Relaxed structures from a DFT study of interstitial Ag near the interface of amorphous HfO2 on amorphous In3GaZn2O8

They can include metastable forms and reference structures, such as a clean host or a free molecule. Learned potentials proposed many of the starting structures, and made any amorphous part.

A periodic cell (AgGa10Hf40In30O160Zn20, charge +3), relaxed in r2SCAN:
261
Lattice="11 0 0 0 11 0 0 0 26.6804" pbc="T T T"
O 5.88 8.376 0.046
In 1.609 9.325 0.196
O 4.562 5.902 0.41
O 5.08 0.018 0.494
Ga 0.804 4.138 0.724
O 3.314 8.271 0.666
Ag 6.496 6.599 0.785
In 9.543 1.875 0.878
O 10.473 5.472 0.922
Zn 5.053 1.869 1.103
O 0.082 7.92 1.173
O 7.001 4.785 1.365
O 8.345 7.142 1.498
O 7.563 9.708 1.498
In 9.731 9.592 1.652
O 0.587 2.713 1.948
O 1.926 5.178 1.9
In 4.629 9.549 1.89
O 0.738 10.293 1.88
In 1.856 1.05 2.052
In 3.566 6.595 2.132
Zn 7.222 0.432 2.354
O 3.579 2.227 2.433
In 8.842 5.217 2.389
Ga 0.635 6.534 2.356
O 9.244 0.507 2.478
O 6.366 2.196 2.605
O 9.104 3.184 2.745
Zn 5.808 3.988 2.665
Zn 7.163 8.303 2.723
O 5.231 7.74 2.908
O 3.08 10.502 2.976
O 1.997 7.452 3.218
Zn 2.938 3.866 3.253
O 4.538 5.088 3.46
O 5.766 10.621 3.493
O 10.437 5.989 3.632
In 1.472 9.344 3.737
O 10.188 9.114 3.814
Zn 4.286 0.89 3.852
Zn 7.78 2.465 4.035
In 10.964 3.318 3.999
O 0.686 1.222 4.242
O 7.811 5.665 4.231
In 9.891 0.119 4.548
O 7.318 8.203 4.641
In 5.622 6.573 4.74
O 1.8 3.998 4.752
In 9.304 7.37 4.756
O 7.951 0.703 4.953
In 6.576 9.991 5.37
O 3.49 1.336 5.493
O 9.715 3.644 5.592
O 6.988 3.132 5.704
O 3.714 6.92 5.657
O 1.794 9.34 5.773
Ga 8.023 4.688 5.866
In 1.527 1.12 6.245
In 2.547 5.239 6.261
O 4.702 9.693 6.327
O 6.305 5.607 6.398
O 10.622 0.054 6.522
Ga 3.287 8.479 6.541
O 9.835 8.015 6.603
Ga 4.227 0.405 6.931
Zn 5.459 3.57 6.931
In 7.595 1.437 7.021
Zn 0.303 9.196 7.041
O 7.437 10.342 7.21
O 5.537 1.561 7.424
O 8.837 5.353 7.396
O 3.812 4.276 7.528
O 0.945 5.555 7.469
In 10.544 3.978 7.667
O 2.697 0.278 7.901
O 0.848 2.271 7.902
Ga 9.123 7.066 7.986
O 9.072 2.353 8.075
Zn 6.315 6.081 8.237
O 2.786 8.101 8.262
In 10.298 0.599 8.578
O 6.32 4.098 8.794
O 7.513 7.56 8.766
O 0.477 9.791 8.888
Zn 1.445 6.726 8.997
In 7.004 9.663 9.117
O 10.407 7.041 9.301
Zn 2.106 1.954 9.369
Zn 5.399 1.3 9.46
In 4.294 4.469 9.609
In 2.616 9.79 9.556
O 4.955 10.371 9.592
O 7.281 1.226 9.663
O 9.031 10.042 9.729
In 7.999 3.383 9.771
O 10.024 4.261 9.793
O 3.971 2.444 9.881
O 5.258 6.43 9.878
O 2.627 5.67 10.245
Ga 10.495 8.818 10.284
O 10.418 1.217 10.525
O 2.304 0.468 10.747
O 1.328 8.049 10.722
Ga 9.793 5.922 10.796
In 6.999 7.073 11.063
In 8.504 0.578 11.24
O 1.648 2.973 11.191
O 7.996 5.267 11.174
In 3.745 7.204 11.154
O 6.633 9.1 11.181
O 9.158 7.674 11.349
In 10.598 3.047 11.589
O 3.53 9.171 11.623
Ga 5.14 10.127 11.586
Zn 0.753 0.4 11.848
O 8.485 2.696 11.768
In 3.561 1.92 11.937
O 4.065 4.093 12.068
In 2.028 4.8 12.114
O 10.794 9.714 12.095
O 5.441 0.893 12.221
O 10.867 5.248 12.184
O 5.391 6.788 12.583
In 1.348 8.382 12.807
Zn 8.066 4.218 12.907
O 8.053 10.707 13.026
In 9.128 8.815 13.121
O 10.839 1.534 13.16
O 2.598 6.616 13.196
Ga 4.998 5.105 13.254
O 2.641 1.008 13.6
O 5.213 9.86 13.694
O 6.409 4.098 13.791
O 10.718 7.525 13.887
O 1.252 3.957 13.969
O 7.725 7.704 14.079
Zn 5.873 8.057 14.051
Hf 6.385 0.41 14.215
O 9.209 4.612 14.411
Hf 10.985 5.61 14.375
Zn 3.399 10.376 14.374
Zn 9.807 0.746 14.671
Hf 1.208 2.058 14.688
O 2.244 8.785 14.715
O 4.339 5.296 14.999
O 5.223 1.932 15.086
Hf 3.175 6.985 15.331
O 8.123 0.391 15.387
O 0.531 10.989 15.391
Zn 8.293 6.718 15.569
O 10.449 2.441 15.673
O 4.901 8.002 15.736
Hf 5.847 3.896 15.754
O 1.508 5.939 15.832
O 2.498 2.374 16.238
O 5.887 10.757 16.203
O 10.009 5.955 16.266
O 7.511 2.785 16.352
Hf 9.258 3.87 16.415
O 6.991 5.428 16.393
O 3.175 10.682 16.364
Hf 1.363 9.746 16.648
Hf 4.372 1.217 16.82
O 7.657 7.932 17.076
Hf 7.849 0.901 17.294
O 2.538 7.808 17.317
O 10.845 8.271 17.339
Hf 5.862 8.957 17.283
O 4.694 3.437 17.365
O 0.167 4.118 17.594
Hf 0.632 6.382 17.635
O 9.573 10.665 17.642
Hf 2.039 3.295 17.922
O 8.657 4.628 18.226
O 5.981 1.289 18.288
O 9.255 2.045 18.278
Hf 9.098 8.8 18.315
Hf 7.095 5.998 18.362
O 5.314 7.31 18.411
O 7.303 10.064 18.523
O 1.394 10.607 18.506
O 3.402 1.863 18.681
O 2.212 5.186 18.724
O 4.635 9.797 18.775
O 0.906 2.094 19.082
Hf 3.516 8.067 19.171
Hf 10.528 0.515 19.255
Hf 5.236 2.979 19.394
Hf 10.088 3.646 19.416
O 6.104 4.746 19.46
O 10.694 5.857 19.525
O 8.36 7.175 19.494
O 1.471 7.705 19.776
O 10.139 9.406 19.938
Hf 2.616 0.56 20.06
Hf 6.24 10.977 20.142
O 6.814 2.222 20.488
Hf 1.539 5.755 20.624
O 3.692 6.642 20.609
O 9.904 1.923 20.709
O 8.755 4.461 20.748
O 4.568 1.04 20.76
O 2.959 9.589 20.771
O 0.75 0.111 21.009
O 0.542 3.973 21.026
O 4.285 3.695 21.089
Hf 9.312 6.333 21.131
O 7.959 10.846 21.105
Hf 0.719 9.034 21.222
O 2.334 1.913 21.635
O 5.824 9.561 21.675
Hf 7.476 3.419 21.898
O 0.124 6.937 21.933
Hf 0.384 2.112 22.041
Hf 4.437 5.505 22.101
O 8.005 7.582 22.095
O 6.432 5.156 22.38
O 2.327 5.651 22.52
Hf 7.914 9.535 22.539
Hf 4.115 2.178 22.606
Hf 4.009 9.222 22.595
O 10.082 9.345 22.738
O 1.979 8.572 22.872
O 8.897 5.378 23.077
O 4 0.131 23.162
O 6.175 2.327 23.214
O 8.853 2.61 23.211
O 4.747 7.336 23.27
O 4.055 4.083 23.567
O 0.587 0.644 23.715
O 0.42 3.216 23.797
Hf 7.269 6.541 23.765
Hf 1.367 6.862 23.768
O 8.505 10.843 24.171
O 7.115 8.562 24.346
Hf 9.734 4.171 24.475
Hf 10.426 10.194 24.544
Hf 7.527 1.633 24.582
O 3.189 1.976 24.588
O 3.802 9.255 24.826
O 6.085 0.165 24.866
O 10.945 5.895 24.887
O 5.755 5.753 25
O 2.826 6.269 25.134
Hf 4.087 0.217 25.245
O 0.534 8.476 25.223
Hf 1.13 1.868 25.282
Hf 4.456 7.426 25.437
O 8.134 3.367 25.496
Hf 3.795 4.288 25.483
O 8.386 6.18 25.474
Hf 7.234 9.881 26.044
Zn 6.679 4.344 26.111
O 10.761 0.52 26.162
O 10.606 3.138 26.211
O 9.215 9.108 26.152
O 5.175 3.097 26.319
O 2.126 3.554 26.268
Hf 9.984 7.084 26.252
O 2.358 0.359 26.492
O 7.887 0.9 26.581

A periodic cell (AgGa10Hf40In30O160Zn20, charge +3), relaxed in r2SCAN:
261
Lattice="11 0 0 0 11 0 0 0 26.6804" pbc="T T T"
O 7.892 1.165 -0.001
O 5.944 8.263 0.023
In 1.657 9.354 0.194
Zn 7.031 3.084 0.307
O 4.597 5.808 0.403
O 5.145 10.936 0.517
Ag 6.573 6.42 0.63
Ga 0.895 4.144 0.676
O 3.348 8.256 0.672
In 9.751 1.815 0.935
O 10.552 5.467 0.926
Zn 4.832 1.738 1.187
O 0.121 7.917 1.19
O 7.048 4.689 1.427
O 8.378 7.073 1.438
O 7.585 9.675 1.467
In 9.749 9.546 1.664
O 0.642 2.708 1.921
O 1.981 5.139 1.923
In 4.646 9.51 1.919
O 0.755 10.277 1.896
In 1.858 1.022 2.125
In 3.614 6.561 2.099
Zn 7.229 0.422 2.242
Ga 0.675 6.504 2.347
O 6.483 2.265 2.37
In 8.899 5.203 2.389
O 9.261 0.464 2.486
O 3.575 2.189 2.575
Zn 7.178 8.187 2.62
O 9.175 3.168 2.765
Zn 5.83 3.985 2.803
O 5.254 7.71 2.899
O 3.091 10.448 3.015
O 2.046 7.405 3.215
Zn 2.946 3.879 3.298
O 4.548 5.087 3.518
O 5.786 10.68 3.472
O 10.48 5.973 3.642
In 1.476 9.276 3.74
O 10.213 9.088 3.824
Zn 4.247 0.786 3.961
Zn 7.817 2.425 3.986
In 10.991 3.338 4.022
O 0.701 1.233 4.242
O 7.849 5.666 4.226
In 9.917 0.101 4.544
O 7.332 8.21 4.573
O 1.809 4.002 4.793
In 5.636 6.603 4.757
In 9.31 7.351 4.754
O 7.978 0.705 4.941
In 6.604 9.99 5.331
O 3.492 1.358 5.558
O 6.973 3.13 5.625
O 9.721 3.631 5.607
O 3.734 6.942 5.676
O 1.796 9.336 5.777
Ga 8.035 4.67 5.852
In 1.53 1.105 6.266
In 2.562 5.267 6.281
O 4.713 9.717 6.296
O 6.321 5.596 6.389
O 10.628 0.049 6.52
O 9.833 8.011 6.597
Ga 3.301 8.502 6.553
Zn 5.467 3.573 6.918
Ga 4.249 0.405 6.984
In 7.603 1.442 6.99
Zn 0.304 9.185 7.044
O 7.437 10.345 7.187
O 5.559 1.579 7.431
O 8.839 5.347 7.389
O 3.829 4.289 7.529
O 0.948 5.56 7.476
In 10.55 3.977 7.672
O 2.7 0.257 7.917
O 0.847 2.262 7.913
Ga 9.124 7.059 7.981
O 9.069 2.348 8.063
Zn 6.328 6.07 8.235
O 2.796 8.104 8.267
In 10.29 0.594 8.581
O 6.33 4.091 8.784
O 7.513 7.561 8.753
O 0.474 9.787 8.886
Zn 1.447 6.729 9.006
In 7.01 9.669 9.103
O 10.404 7.038 9.299
Zn 2.099 1.953 9.385
Zn 5.42 1.316 9.481
In 4.302 4.466 9.61
In 2.609 9.784 9.57
O 4.969 10.384 9.568
O 7.296 1.22 9.669
O 9.032 10.04 9.723
In 8.005 3.375 9.77
O 10.026 4.255 9.791
O 3.972 2.442 9.878
O 5.266 6.422 9.876
O 2.632 5.67 10.243
Ga 10.49 8.815 10.283
O 10.421 1.216 10.525
O 1.324 8.05 10.719
O 2.305 0.467 10.754
Ga 9.792 5.919 10.794
In 7.003 7.075 11.059
In 8.512 0.574 11.249
O 1.65 2.973 11.191
O 7.997 5.265 11.168
In 3.756 7.196 11.157
O 6.636 9.101 11.166
O 9.157 7.672 11.348
In 10.599 3.046 11.597
O 3.54 9.169 11.598
Ga 5.147 10.129 11.575
O 8.487 2.695 11.769
Zn 0.754 0.396 11.855
In 3.562 1.92 11.94
O 4.069 4.094 12.064
In 2.03 4.8 12.113
O 10.791 9.712 12.091
O 5.443 0.894 12.209
O 10.87 5.248 12.178
O 5.4 6.788 12.581
In 1.345 8.376 12.805
Zn 8.063 4.217 12.905
O 8.051 10.698 13.028
In 9.129 8.81 13.124
O 10.834 1.529 13.159
O 2.606 6.618 13.184
Ga 5 5.106 13.254
O 2.638 1.003 13.596
O 5.211 9.859 13.682
O 6.408 4.097 13.791
O 10.717 7.522 13.882
O 1.25 3.953 13.962
O 7.725 7.701 14.08
Zn 5.874 8.059 14.054
Hf 6.384 0.408 14.217
O 9.213 4.602 14.404
Hf 10.983 5.607 14.374
Zn 3.4 10.374 14.373
Zn 9.807 0.74 14.678
Hf 1.207 2.055 14.687
O 2.246 8.782 14.706
O 4.337 5.298 14.994
O 5.223 1.93 15.082
Hf 3.176 6.987 15.332
O 8.118 0.396 15.386
O 0.529 10.981 15.385
Zn 8.291 6.722 15.577
O 10.451 2.435 15.67
O 4.901 8.004 15.737
Hf 5.845 3.899 15.756
O 1.507 5.94 15.823
O 2.5 2.374 16.227
O 5.884 10.751 16.197
O 7.507 2.788 16.349
O 10.008 5.955 16.256
Hf 9.258 3.866 16.41
O 6.985 5.432 16.392
O 3.172 10.681 16.358
Hf 1.362 9.742 16.647
Hf 4.371 1.215 16.817
O 7.657 7.936 17.081
Hf 7.844 0.905 17.296
O 2.537 7.806 17.311
O 10.843 8.271 17.34
Hf 5.859 8.958 17.29
O 4.683 3.439 17.36
O 0.172 4.119 17.579
Hf 0.631 6.38 17.634
O 9.564 10.665 17.64
Hf 2.046 3.299 17.912
O 8.664 4.636 18.212
O 5.976 1.289 18.279
O 9.257 2.052 18.261
Hf 9.098 8.8 18.321
Hf 7.099 5.998 18.364
O 5.314 7.302 18.408
O 7.301 10.068 18.538
O 1.386 10.61 18.497
O 3.399 1.861 18.67
O 2.209 5.19 18.712
O 4.623 9.787 18.765
O 0.909 2.098 19.071
Hf 10.529 0.52 19.246
Hf 3.517 8.052 19.17
Hf 5.23 2.979 19.395
Hf 10.097 3.653 19.404
O 6.112 4.737 19.448
O 10.697 5.858 19.518
O 8.357 7.179 19.506
O 1.471 7.708 19.77
O 10.128 9.413 19.945
Hf 2.609 0.566 20.05
Hf 6.247 10.98 20.157
O 6.818 2.229 20.472
Hf 1.544 5.755 20.624
O 3.677 6.613 20.6
O 4.565 1.044 20.744
O 9.902 1.927 20.69
O 8.758 4.468 20.724
O 2.949 9.594 20.762
O 0.742 0.113 21.002
O 0.546 3.971 21.016
O 4.279 3.704 21.089
Hf 9.313 6.336 21.14
Hf 0.721 9.031 21.218
O 7.95 10.864 21.155
O 2.33 1.902 21.634
O 5.823 9.543 21.646
Hf 7.487 3.434 21.878
O 0.128 6.942 21.922
Hf 0.373 2.115 22.036
Hf 4.429 5.512 22.131
O 8.009 7.568 22.13
O 6.431 5.152 22.366
O 2.321 5.629 22.526
Hf 4.112 2.183 22.596
Hf 4 9.249 22.575
Hf 7.921 9.52 22.558
O 10.073 9.351 22.753
O 1.962 8.593 22.875
O 8.893 5.343 23.058
O 4.107 0.145 23.164
O 6.194 2.299 23.17
O 8.884 2.592 23.178
O 4.661 7.387 23.22
O 4.095 4.067 23.596
O 0.587 0.655 23.715
O 0.418 3.222 23.789
Hf 7.264 6.491 23.802
Hf 1.397 6.858 23.779
O 8.514 10.829 24.238
O 7.076 8.561 24.344
Hf 7.551 1.668 24.516
O 3.153 1.913 24.527
Hf 9.717 4.185 24.486
Hf 10.452 10.198 24.549
O 3.801 9.301 24.836
O 6.139 0.19 24.925
O 5.671 5.834 24.93
O 10.963 5.894 24.876
Hf 4.131 0.246 25.245
Hf 1.181 1.913 25.247
O 2.827 6.301 25.15
O 0.559 8.487 25.244
O 8.023 3.47 25.378
O 8.436 6.25 25.449
Hf 4.449 7.451 25.406
Hf 4.012 4.332 25.534
Hf 7.223 9.809 26.013
O 10.834 0.516 26.176
O 10.634 3.161 26.205
O 2.232 3.605 26.219
O 9.234 9.118 26.159
Hf 10.033 7.09 26.251
O 5.167 2.892 26.353
O 2.439 0.396 26.563

A periodic cell (AgGa10Hf40In30O160Zn20, charge +2, net moment 1 μB), relaxed in r2SCAN:
261
Lattice="11 0 0 0 11 0 0 0 26.6804" pbc="T T T"
O 7.883 1.205 0
Ag 6.627 5.885 0.023
In 1.652 9.353 0.209
O 4.476 5.716 0.313
Zn 7.057 3.051 0.405
O 5.017 0.04 0.539
Ga 0.837 4.107 0.725
O 3.336 8.229 0.659
O 10.544 5.44 0.944
In 9.738 1.762 0.985
Zn 4.806 1.815 1.232
O 0.319 7.858 1.153
O 7.503 9.677 1.451
O 7.162 4.623 1.578
O 8.773 7.281 1.691
In 9.687 9.389 1.753
O 0.605 2.651 1.912
In 4.702 9.483 1.85
O 0.698 10.25 1.902
O 1.977 5.069 1.958
In 1.828 0.981 2.147
In 3.645 6.493 2.051
Zn 7.206 0.369 2.328
Zn 7.101 7.947 2.32
In 8.938 5.229 2.414
Ga 0.725 6.465 2.385
O 9.236 0.377 2.497
O 6.436 2.198 2.463
O 3.518 2.166 2.606
O 9.209 3.142 2.834
O 5.263 7.642 2.817
Zn 5.898 3.993 2.869
O 3.09 10.397 2.959
Zn 2.963 3.858 3.348
O 2.119 7.341 3.25
O 4.559 5.061 3.544
O 5.749 10.619 3.495
O 10.563 5.895 3.7
In 1.517 9.218 3.727
Zn 4.233 0.74 3.932
O 10.284 9.066 3.88
Zn 7.822 2.406 3.997
In 10.995 3.376 4.053
O 0.704 1.248 4.252
O 7.9 5.637 4.276
In 9.94 0.095 4.53
O 7.311 8.171 4.471
In 5.675 6.606 4.734
In 9.287 7.344 4.69
O 7.986 0.668 4.942
O 1.832 3.946 4.856
In 6.624 9.921 5.306
O 3.496 1.318 5.541
O 7 3.108 5.651
O 9.752 3.631 5.672
O 3.781 6.925 5.702
O 1.813 9.295 5.779
Ga 8.062 4.649 5.889
In 1.538 1.119 6.261
In 2.584 5.267 6.286
O 4.734 9.689 6.317
O 6.323 5.574 6.387
O 10.642 0.038 6.518
O 9.818 7.966 6.569
Ga 3.319 8.482 6.564
Zn 5.481 3.564 6.915
Ga 4.26 0.382 6.963
In 7.611 1.406 6.976
Zn 0.283 9.162 7.004
O 7.437 10.311 7.178
O 5.565 1.56 7.432
O 3.832 4.258 7.536
O 8.809 5.306 7.469
O 0.97 5.547 7.492
In 10.565 3.966 7.691
O 2.715 0.259 7.917
O 0.85 2.245 7.93
Ga 9.122 7.042 7.971
O 9.065 2.315 8.079
Zn 6.339 6.055 8.226
O 2.828 8.085 8.289
In 10.304 0.576 8.577
O 6.327 4.072 8.799
O 7.516 7.555 8.761
O 0.478 9.758 8.864
Zn 1.454 6.725 9.005
In 7.012 9.666 9.101
O 10.403 7.024 9.296
Zn 2.114 1.937 9.383
Zn 5.414 1.305 9.466
In 4.306 4.455 9.606
In 2.613 9.781 9.556
O 4.964 10.371 9.584
O 7.286 1.187 9.682
O 9.04 10.026 9.725
In 8.011 3.355 9.759
O 10.04 4.235 9.806
O 3.976 2.432 9.892
O 5.272 6.411 9.87
O 2.638 5.658 10.249
Ga 10.495 8.8 10.272
O 10.426 1.201 10.527
O 1.325 8.037 10.719
O 2.307 0.453 10.758
Ga 9.797 5.908 10.79
In 7.01 7.069 11.045
In 3.76 7.197 11.135
In 8.518 0.558 11.248
O 1.655 2.962 11.205
O 8.003 5.257 11.166
O 6.641 9.096 11.172
O 9.163 7.663 11.347
In 10.602 3.034 11.596
O 3.538 9.16 11.611
Ga 5.146 10.123 11.575
O 8.488 2.684 11.767
Zn 0.755 0.388 11.856
In 3.562 1.914 11.947
O 4.069 4.085 12.076
In 2.033 4.795 12.117
O 10.796 9.703 12.089
O 5.441 0.887 12.223
O 10.873 5.244 12.182
O 5.398 6.786 12.572
In 1.352 8.372 12.802
Zn 8.068 4.212 12.9
O 8.058 10.696 13.037
In 9.131 8.804 13.117
O 10.832 1.522 13.163
O 2.601 6.612 13.194
Ga 5.002 5.108 13.251
O 2.638 1.001 13.605
O 5.213 9.855 13.688
O 6.414 4.105 13.791
O 10.72 7.521 13.883
O 1.248 3.95 13.969
Zn 5.873 8.053 14.046
O 7.724 7.696 14.071
Hf 6.379 0.41 14.216
O 9.214 4.602 14.406
Hf 10.985 5.606 14.374
Zn 3.402 10.37 14.379
Zn 9.8 0.739 14.683
Hf 1.201 2.051 14.69
O 2.244 8.785 14.706
O 4.339 5.303 14.993
O 5.221 1.94 15.081
Hf 3.172 6.99 15.33
O 8.109 0.405 15.393
O 0.524 10.985 15.389
Zn 8.293 6.729 15.573
O 10.445 2.437 15.676
O 4.898 8.007 15.73
Hf 5.844 3.905 15.755
O 1.506 5.941 15.829
O 2.493 2.382 16.229
O 5.87 10.762 16.195
O 10.005 5.961 16.257
O 7.505 2.796 16.352
Hf 9.256 3.874 16.417
O 6.988 5.439 16.387
O 3.168 10.69 16.363
Hf 1.359 9.751 16.658
Hf 4.364 1.231 16.817
O 7.651 7.952 17.062
Hf 7.836 0.916 17.303
O 2.536 7.82 17.31
O 10.838 8.283 17.332
Hf 5.853 8.968 17.284
O 4.681 3.452 17.358
O 0.157 4.125 17.584
Hf 0.628 6.393 17.636
O 9.561 10.684 17.64
Hf 2.028 3.309 17.911
O 8.655 4.641 18.221
O 5.963 1.304 18.278
O 9.243 2.062 18.277
Hf 9.089 8.817 18.309
Hf 7.091 6.008 18.356
O 5.311 7.313 18.404
O 7.29 10.077 18.52
O 1.376 10.624 18.502
O 3.386 1.879 18.669
O 2.203 5.197 18.705
O 4.628 9.798 18.77
O 0.897 2.107 19.075
Hf 3.512 8.068 19.176
Hf 10.512 0.531 19.263
Hf 5.213 2.996 19.404
Hf 10.084 3.663 19.419
O 6.115 4.745 19.444
O 10.691 5.87 19.509
O 8.36 7.188 19.473
O 1.469 7.722 19.755
O 10.121 9.42 19.935
Hf 2.595 0.596 20.061
Hf 6.223 10.995 20.149
O 6.804 2.249 20.471
Hf 1.543 5.774 20.625
O 3.668 6.618 20.588
O 4.549 1.076 20.744
O 9.898 1.947 20.706
O 8.758 4.484 20.755
O 2.939 9.619 20.759
O 0.733 0.132 21.007
O 0.543 3.99 21.012
O 4.296 3.74 21.107
Hf 9.32 6.361 21.118
O 7.962 10.889 21.083
Hf 0.719 9.048 21.217
O 2.319 1.937 21.639
O 5.81 9.608 21.663
Hf 7.44 3.465 21.881
O 0.123 6.97 21.897
Hf 0.366 2.14 22.054
O 8.01 7.627 22.053
Hf 4.413 5.571 22.166
O 6.436 5.223 22.364
O 2.3 5.656 22.521
Hf 7.958 9.583 22.526
Hf 4.1 2.229 22.618
Hf 3.973 9.299 22.596
O 10.075 9.38 22.738
O 1.944 8.613 22.863
O 8.933 5.445 23.082
O 4.071 0.2 23.18
O 6.167 2.325 23.172
O 8.832 2.665 23.192
O 4.631 7.443 23.208
O 4.102 4.122 23.606
O 0.581 0.668 23.714
Hf 7.325 6.588 23.733
O 0.381 3.24 23.799
Hf 1.362 6.884 23.794
O 8.524 10.904 24.197
O 7.186 8.599 24.293
Hf 7.515 1.7 24.549
Hf 9.685 4.204 24.521
O 3.162 1.996 24.573
Hf 10.429 10.214 24.567
O 5.686 5.983 24.847
O 3.722 9.339 24.831
O 6.117 0.207 24.946
O 10.925 5.923 24.903
O 2.788 6.314 25.106
O 0.541 8.502 25.232
Hf 4.099 0.279 25.277
Hf 1.125 1.905 25.27
O 7.962 3.524 25.394
O 8.417 6.253 25.514
Hf 4.4 7.515 25.466
Hf 3.88 4.276 25.559
Hf 7.2 9.806 26.028
O 10.784 0.526 26.159
O 10.57 3.143 26.21
O 2.141 3.58 26.24
O 9.238 9.114 26.179
Hf 10.067 7.126 26.328
O 5.17 2.952 26.386
O 2.358 0.403 26.523
O 5.865 8.425 26.617
